Relaxed structures from a DFT study of interstitial O at the P core of the Lomer edge dislocation in GaP (F-43m)

They can include metastable forms and reference structures, such as a clean host or a free molecule. Learned potentials proposed many of the starting structures, and made any amorphous part.

The defect in the dipole's cell (Ga280OP280), relaxed in r2SCAN:
561
Lattice="19.1433 -19.3605 -1.9294 19.1434 19.3605 1.9258 0 0 15.4207" pbc="T T T"
Ga 27.63 -0.978 -0.061
Ga 31.076 -0.977 -0.061
Ga 19.183 -17.291 -0.012
P 21.2 -15.913 -0.006
P 17.406 -15.826 0.003
Ga 19.672 -11.765 -0.006
Ga 23.503 -11.808 -0.004
Ga 15.916 -11.676 -0.009
Ga 12.148 -11.518 -0.008
P 25.495 -10.465 -0.002
P 21.604 -10.387 -0.005
P 10.209 -10.258 -0.005
P 14.078 -10.265 -0.008
P 17.825 -10.335 -0.008
Ga 8.283 -6.421 -0.001
Ga 12.124 -6.421 -0.006
Ga 15.882 -6.311 -0.008
Ga 19.608 -6.223 -0.005
Ga 23.465 -6.21 -0.003
Ga 27.391 -6.167 0.005
Ga 31.313 -6.167 0.006
P 10.206 -5.171 -0.003
P 6.453 -5.027 0.001
P 13.958 -5.025 -0.006
P 17.665 -4.842 -0.005
P 21.474 -4.827 -0.006
P 25.361 -4.783 -0.012
P 29.352 -4.768 0.027
P 33.342 -4.784 -0.012
Ga 8.988 -1.201 -0.001
Ga 11.41 -1.203 -0.002
Ga 5.324 -0.791 -0.001
Ga 15.082 -0.792 -0.002
Ga 1.478 -0.703 -0.002
Ga 18.935 -0.704 -0.002
Ga 22.868 -0.594 -0.004
Ga 35.835 -0.592 -0.007
P 18.78 -18.641 1.914
Ga 21.406 -14.551 1.922
Ga 17.605 -14.491 1.927
P 23.414 -13.206 1.924
P 19.559 -13.125 1.926
P 15.841 -12.991 1.923
Ga 10.207 -8.97 1.923
Ga 14.076 -8.974 1.919
Ga 17.835 -8.998 1.92
Ga 21.612 -8.999 1.923
Ga 25.488 -9.039 1.933
P 8.272 -7.708 1.926
P 12.144 -7.708 1.922
P 15.95 -7.626 1.92
P 19.697 -7.592 1.922
P 23.536 -7.619 1.924
P 27.409 -7.593 1.941
Ga 10.196 -3.895 1.925
Ga 6.56 -3.719 1.93
Ga 13.842 -3.716 1.92
Ga 17.477 -3.484 1.922
Ga 21.308 -3.441 1.916
Ga 25.231 -3.377 1.911
Ga 33.474 -3.377 1.91
P 8.446 -2.441 1.925
P 11.956 -2.442 1.928
P 4.907 -2.13 1.924
P 15.501 -2.129 1.925
P 19.289 -2.061 1.921
P 23.156 -2.018 1.904
P 35.546 -2.018 1.902
Ga 7.866 1.828 1.925
Ga 12.537 1.825 1.93
Ga 3.896 2.016 1.924
Ga 16.513 2.013 1.929
Ga 20.375 2.067 1.92
Ga 24.108 2.139 1.859
Ga 34.596 2.141 1.854
Ga 27.674 2.55 1.92
Ga 31.032 2.551 1.921
P 10.206 2.977 1.929
P 6.001 3.326 1.924
P 14.409 3.319 1.932
P 18.356 3.443 1.931
P 22.154 3.532 1.937
P 25.737 3.766 1.927
P 32.967 3.768 1.924
P 29.352 4.085 1.915
Ga 8.273 7.414 1.929
Ga 12.142 7.413 1.931
Ga 16.053 7.549 1.931
Ga 19.885 7.592 1.93
Ga 23.643 7.683 1.924
Ga 27.413 7.842 1.92
P 10.208 8.873 1.931
P 14.063 8.894 1.93
P 17.953 8.969 1.93
P 21.733 9.021 1.928
P 25.482 9.095 1.925
Ga 23.672 13.047 1.928
Ga 16.095 13.15 1.928
Ga 19.95 13.136 1.927
P 18.084 14.532 1.923
P 21.892 14.517 1.925
Ga 29.353 -3.334 1.963
P 27.205 -2.029 1.996
P 31.499 -2.029 1.996
Ga 19.163 -17.303 3.844
P 17.363 -15.863 3.843
P 21.182 -15.92 3.847
Ga 15.914 -11.672 3.848
Ga 12.146 -11.517 3.847
P 14.076 -10.263 3.848
P 17.824 -10.334 3.849
Ga 12.124 -6.42 3.849
Ga 15.883 -6.31 3.846
Ga 19.61 -6.22 3.847
P 13.958 -5.025 3.849
P 17.667 -4.841 3.849
P 21.479 -4.824 3.845
P 25.36 -4.782 3.848
P 33.343 -4.782 3.848
Ga 1.454 -0.711 3.848
Ga 18.958 -0.712 3.849
Ga 22.856 -0.67 3.839
Ga 35.847 -0.669 3.836
Ga 26.785 -0.589 3.837
Ga 31.921 -0.588 3.836
P 3.514 0.667 3.849
P 20.778 0.718 3.846
P 24.657 0.807 3.817
P 34.047 0.809 3.813
P 28.231 1.284 3.849
P 30.474 1.284 3.85
Ga 25.656 5.085 3.845
Ga 33.048 5.087 3.842
Ga 29.353 5.345 3.834
P 27.422 6.564 3.848
P 31.282 6.565 3.846
Ga 18.25 15.92 3.844
P 20.266 17.299 3.846
Ga 19.67 -11.766 3.851
Ga 23.5 -11.812 3.854
P 25.492 -10.47 3.859
P 21.603 -10.388 3.851
P 10.209 -10.256 3.851
Ga 8.283 -6.42 3.854
Ga 23.463 -6.212 3.851
Ga 27.38 -6.156 3.873
Ga 31.324 -6.156 3.874
P 10.206 -5.17 3.852
P 6.452 -5.027 3.856
P 29.352 -4.734 3.905
Ga 8.986 -1.199 3.853
Ga 11.411 -1.201 3.853
Ga 5.312 -0.792 3.853
Ga 15.094 -0.792 3.852
P 7.42 0.505 3.85
P 12.988 0.5 3.857
P 16.898 0.664 3.854
Ga 10.206 4.45 3.857
Ga 6.159 4.712 3.853
Ga 14.251 4.708 3.859
Ga 18.149 4.806 3.858
Ga 21.954 4.866 3.861
P 8.251 5.963 3.856
P 12.163 5.962 3.858
P 16.142 6.149 3.86
P 19.999 6.231 3.862
P 23.72 6.367 3.856
Ga 10.208 10.317 3.863
Ga 14.071 10.321 3.864
Ga 17.946 10.359 3.857
Ga 21.722 10.36 3.856
Ga 25.481 10.386 3.853
P 16.022 11.74 3.856
P 23.607 11.732 3.855
P 12.151 11.767 3.871
P 19.86 11.765 3.854
Ga 22.076 15.876 3.852
P 18.781 -18.644 5.776
Ga 21.398 -14.556 5.775
Ga 17.587 -14.51 5.771
P 23.408 -13.211 5.778
P 19.546 -13.138 5.772
P 15.836 -12.995 5.775
Ga 10.207 -8.969 5.779
Ga 14.075 -8.973 5.775
Ga 17.836 -8.995 5.774
Ga 21.612 -8.998 5.776
Ga 25.488 -9.037 5.788
P 8.272 -7.707 5.782
P 12.144 -7.706 5.777
P 15.95 -7.624 5.775
P 19.699 -7.589 5.775
P 23.538 -7.617 5.779
P 27.413 -7.587 5.799
Ga 10.197 -3.895 5.78
Ga 6.559 -3.718 5.785
Ga 13.842 -3.715 5.775
Ga 17.478 -3.485 5.777
Ga 21.303 -3.452 5.775
Ga 25.235 -3.383 5.775
Ga 33.47 -3.383 5.774
Ga 29.354 -3.254 5.792
P 8.446 -2.44 5.779
P 11.956 -2.442 5.782
P 4.905 -2.13 5.78
P 15.503 -2.13 5.781
P 19.293 -2.063 5.778
P 23.154 -2.031 5.774
P 35.547 -2.03 5.772
P 27.154 -1.935 5.774
P 31.55 -1.934 5.774
Ga 7.86 1.826 5.779
Ga 12.543 1.823 5.784
Ga 3.883 2.012 5.778
Ga 16.526 2.009 5.782
Ga 20.395 2.055 5.776
Ga 24.181 2.106 5.761
Ga 34.523 2.108 5.756
Ga 27.702 2.563 5.776
Ga 31.003 2.564 5.776
P 10.206 2.975 5.783
P 5.992 3.322 5.778
P 14.418 3.316 5.786
P 18.374 3.436 5.783
P 22.196 3.495 5.777
P 25.759 3.769 5.776
P 32.944 3.77 5.773
P 29.352 4.114 5.773
Ga 8.272 7.41 5.786
Ga 12.143 7.409 5.788
Ga 16.056 7.545 5.789
Ga 19.887 7.591 5.787
Ga 23.644 7.687 5.782
Ga 27.414 7.843 5.776
P 10.207 8.869 5.79
P 14.066 8.888 5.791
P 17.955 8.968 5.786
P 21.734 9.022 5.784
P 25.484 9.096 5.781
Ga 23.67 13.048 5.783
Ga 16.096 13.148 5.782
Ga 19.947 13.139 5.779
P 18.078 14.536 5.774
P 21.889 14.517 5.779
Ga 19.167 -17.301 7.706
P 17.371 -15.857 7.7
P 21.185 -15.92 7.703
Ga 19.668 -11.768 7.696
Ga 23.5 -11.812 7.705
Ga 15.915 -11.672 7.701
Ga 12.146 -11.517 7.707
P 25.493 -10.469 7.712
P 21.601 -10.391 7.699
P 10.209 -10.257 7.706
P 14.076 -10.264 7.703
P 17.824 -10.334 7.7
Ga 8.283 -6.42 7.71
Ga 12.124 -6.419 7.704
Ga 15.883 -6.309 7.702
Ga 19.609 -6.223 7.704
Ga 23.463 -6.212 7.705
Ga 27.387 -6.135 7.72
Ga 31.318 -6.136 7.721
P 10.206 -5.17 7.708
P 6.452 -5.026 7.711
P 13.958 -5.024 7.704
P 17.667 -4.84 7.705
P 21.478 -4.826 7.705
P 25.361 -4.776 7.707
P 33.342 -4.777 7.707
P 29.352 -4.663 7.736
Ga 8.986 -1.199 7.708
Ga 11.412 -1.201 7.708
Ga 5.311 -0.792 7.708
Ga 15.095 -0.793 7.708
Ga 1.455 -0.714 7.707
Ga 18.957 -0.715 7.707
Ga 22.846 -0.673 7.706
Ga 35.858 -0.672 7.703
Ga 26.786 -0.592 7.702
Ga 31.92 -0.591 7.701
P 7.419 0.504 7.706
P 12.989 0.499 7.713
P 3.512 0.666 7.706
P 16.9 0.663 7.711
P 20.777 0.715 7.708
P 24.66 0.792 7.703
P 34.043 0.793 7.699
P 28.231 1.287 7.706
P 30.473 1.287 7.706
Ga 10.206 4.447 7.711
Ga 6.155 4.709 7.707
Ga 14.254 4.705 7.713
Ga 18.157 4.801 7.711
Ga 21.972 4.848 7.705
Ga 25.661 5.082 7.706
Ga 33.043 5.083 7.703
Ga 29.352 5.352 7.706
P 8.249 5.959 7.712
P 12.164 5.959 7.714
P 16.148 6.144 7.714
P 20.012 6.218 7.709
P 23.724 6.364 7.708
P 27.421 6.566 7.706
P 31.283 6.567 7.703
Ga 10.208 10.316 7.719
Ga 14.071 10.322 7.72
Ga 17.945 10.36 7.711
Ga 21.721 10.363 7.71
Ga 25.482 10.387 7.708
P 16.021 11.742 7.71
P 23.607 11.733 7.71
P 12.146 11.773 7.729
P 19.858 11.768 7.708
Ga 18.255 15.908 7.704
Ga 22.075 15.875 7.707
P 20.263 17.297 7.703
P 18.793 -18.638 9.636
Ga 21.406 -14.552 9.63
Ga 17.606 -14.49 9.622
P 23.414 -13.208 9.631
P 19.56 -13.125 9.623
P 15.84 -12.991 9.627
Ga 10.207 -8.971 9.634
Ga 14.076 -8.974 9.63
Ga 17.835 -8.998 9.629
Ga 21.609 -9.004 9.627
Ga 25.493 -9.029 9.637
P 8.272 -7.708 9.636
P 12.144 -7.708 9.632
P 15.95 -7.626 9.629
P 19.697 -7.592 9.631
P 23.532 -7.623 9.628
P 27.417 -7.57 9.648
Ga 10.197 -3.895 9.635
Ga 6.56 -3.718 9.64
Ga 13.842 -3.716 9.63
Ga 17.476 -3.485 9.633
Ga 21.298 -3.453 9.636
Ga 25.23 -3.38 9.639
Ga 33.475 -3.38 9.639
P 8.446 -2.44 9.634
P 11.955 -2.442 9.637
P 4.907 -2.13 9.636
P 15.501 -2.129 9.637
P 19.289 -2.062 9.637
P 23.148 -2.029 9.637
P 35.554 -2.029 9.634
P 27.144 -1.928 9.631
P 31.561 -1.928 9.63
Ga 7.861 1.826 9.634
Ga 12.542 1.823 9.639
Ga 3.885 2.012 9.634
Ga 16.523 2.009 9.638
Ga 20.39 2.057 9.638
Ga 24.168 2.117 9.64
Ga 34.536 2.119 9.635
Ga 27.702 2.559 9.642
Ga 31.002 2.56 9.642
P 10.206 2.974 9.638
P 5.993 3.322 9.634
P 14.416 3.316 9.642
P 18.371 3.436 9.64
P 22.188 3.501 9.634
P 25.76 3.767 9.634
P 32.944 3.768 9.631
P 29.352 4.111 9.636
Ga 8.272 7.41 9.639
Ga 12.142 7.41 9.641
Ga 16.056 7.545 9.641
Ga 19.889 7.589 9.632
Ga 23.644 7.687 9.635
Ga 27.414 7.842 9.636
P 10.207 8.871 9.645
P 14.065 8.889 9.644
P 17.956 8.965 9.634
P 21.734 9.022 9.636
P 25.484 9.096 9.635
Ga 23.67 13.048 9.638
Ga 16.096 13.148 9.636
Ga 19.948 13.136 9.636
P 18.079 14.533 9.635
P 21.889 14.518 9.635
Ga 29.354 -3.254 9.691
P 17.409 -15.823 11.546
Ga 26.724 -0.569 11.547
Ga 31.982 -0.567 11.546
Ga 19.185 -17.29 11.565
P 21.202 -15.913 11.558
Ga 19.671 -11.765 11.555
Ga 23.502 -11.809 11.559
Ga 15.916 -11.676 11.558
Ga 12.148 -11.518 11.562
P 25.495 -10.466 11.561
P 21.604 -10.387 11.557
P 10.209 -10.258 11.561
P 14.078 -10.265 11.558
P 17.825 -10.335 11.557
Ga 8.283 -6.421 11.564
Ga 12.123 -6.421 11.559
Ga 15.881 -6.312 11.556
Ga 19.606 -6.223 11.559
Ga 23.456 -6.22 11.553
Ga 27.405 -6.111 11.572
Ga 31.299 -6.111 11.572
P 10.206 -5.171 11.563
P 6.453 -5.028 11.566
P 13.957 -5.026 11.559
P 17.663 -4.842 11.561
P 21.472 -4.826 11.565
P 25.341 -4.789 11.558
P 33.362 -4.79 11.558
P 29.352 -4.648 11.638
Ga 8.987 -1.2 11.563
Ga 11.411 -1.202 11.563
Ga 5.316 -0.791 11.564
Ga 15.089 -0.792 11.563
Ga 1.464 -0.71 11.564
Ga 18.948 -0.711 11.565
Ga 22.836 -0.666 11.568
Ga 35.868 -0.665 11.565
P 7.422 0.506 11.562
P 12.986 0.501 11.569
P 3.52 0.668 11.562
P 16.892 0.665 11.567
P 20.765 0.721 11.569
P 24.626 0.824 11.58
P 34.078 0.826 11.576
P 28.228 1.271 11.563
P 30.477 1.271 11.563
Ga 10.206 4.448 11.565
Ga 6.159 4.71 11.562
Ga 14.251 4.707 11.568
Ga 18.149 4.805 11.566
Ga 21.952 4.868 11.555
Ga 25.656 5.084 11.565
Ga 33.048 5.086 11.562
Ga 29.353 5.343 11.574
P 8.251 5.961 11.565
P 12.162 5.96 11.567
P 16.142 6.147 11.568
P 19.998 6.231 11.559
P 23.72 6.367 11.56
P 27.422 6.563 11.562
P 31.282 6.564 11.56
Ga 10.208 10.328 11.57
Ga 14.066 10.331 11.568
Ga 17.949 10.354 11.561
Ga 21.722 10.36 11.565
Ga 25.481 10.385 11.564
P 16.026 11.735 11.559
P 23.607 11.732 11.564
P 12.142 11.79 11.578
P 19.86 11.765 11.563
Ga 18.26 15.908 11.565
Ga 22.077 15.875 11.564
P 20.266 17.298 11.562
P 27.054 -2.02 13.357
P 31.65 -2.02 13.357
P 18.814 -18.635 13.487
Ga 17.61 -14.49 13.485
Ga 21.41 -14.549 13.487
P 23.417 -13.204 13.487
P 19.563 -13.123 13.485
P 15.839 -12.996 13.485
Ga 10.207 -8.971 13.489
Ga 14.076 -8.974 13.485
Ga 17.836 -8.998 13.485
Ga 21.612 -8.999 13.487
Ga 25.491 -9.032 13.488
P 8.272 -7.708 13.492
P 12.145 -7.708 13.487
P 15.951 -7.626 13.485
P 19.698 -7.592 13.487
P 23.536 -7.617 13.488
P 27.414 -7.583 13.486
Ga 10.197 -3.896 13.49
Ga 6.564 -3.72 13.495
Ga 13.838 -3.718 13.485
Ga 17.464 -3.485 13.488
Ga 21.277 -3.443 13.493
Ga 25.149 -3.381 13.479
Ga 33.555 -3.381 13.479
P 8.448 -2.441 13.489
P 11.954 -2.442 13.493
P 4.915 -2.129 13.491
P 15.493 -2.129 13.492
P 19.27 -2.059 13.493
P 23.108 -2.015 13.504
P 35.594 -2.015 13.501
Ga 7.867 1.828 13.49
Ga 12.536 1.825 13.495
Ga 3.897 2.016 13.49
Ga 16.512 2.013 13.494
Ga 20.373 2.068 13.498
Ga 24.104 2.143 13.549
Ga 34.6 2.145 13.545
Ga 27.676 2.546 13.487
Ga 31.03 2.547 13.488
P 10.206 2.977 13.493
P 6.002 3.325 13.489
P 14.409 3.319 13.497
P 18.355 3.442 13.494
P 22.151 3.534 13.48
P 25.739 3.765 13.483
P 32.965 3.767 13.479
P 29.352 4.083 13.493
Ga 8.273 7.413 13.492
Ga 12.141 7.412 13.494
Ga 16.054 7.548 13.494
Ga 19.885 7.592 13.491
Ga 23.642 7.683 13.492
Ga 27.413 7.842 13.49
P 10.207 8.873 13.494
P 14.063 8.893 13.493
P 17.953 8.969 13.492
P 21.733 9.022 13.492
P 25.482 9.094 13.491
Ga 23.672 13.046 13.493
Ga 16.104 13.14 13.484
Ga 19.951 13.136 13.492
P 18.086 14.534 13.494
P 21.893 14.517 13.491
Ga 29.354 -3.116 13.658
O 29.352 -1.719 15.106
P 7.427 0.507 15.417
P 12.981 0.502 15.424
P 3.532 0.671 15.417
P 16.88 0.668 15.422
P 20.744 0.724 15.419
P 24.643 0.862 15.413
P 34.06 0.864 15.409
P 28.227 1.293 15.418
P 30.479 1.293 15.418
Ga 10.206 4.451 15.421
Ga 6.162 4.713 15.418
Ga 14.249 4.709 15.424
Ga 18.145 4.808 15.422
Ga 21.949 4.868 15.419
Ga 25.66 5.077 15.415
Ga 33.045 5.079 15.412
Ga 29.353 5.34 15.414
P 8.252 5.964 15.421
P 12.161 5.963 15.423
P 16.139 6.151 15.424
P 19.995 6.233 15.422
P 23.721 6.363 15.418
P 27.423 6.561 15.416
P 31.281 6.561 15.413
Ga 10.208 10.323 15.422
Ga 14.068 10.328 15.419
Ga 17.945 10.359 15.421
Ga 21.721 10.36 15.421
Ga 25.481 10.385 15.419
P 16.023 11.741 15.419
P 23.606 11.732 15.42
P 12.146 11.777 15.416
P 19.86 11.765 15.419
Ga 18.281 15.918 15.421
Ga 22.088 15.875 15.418
P 20.285 17.301 15.418
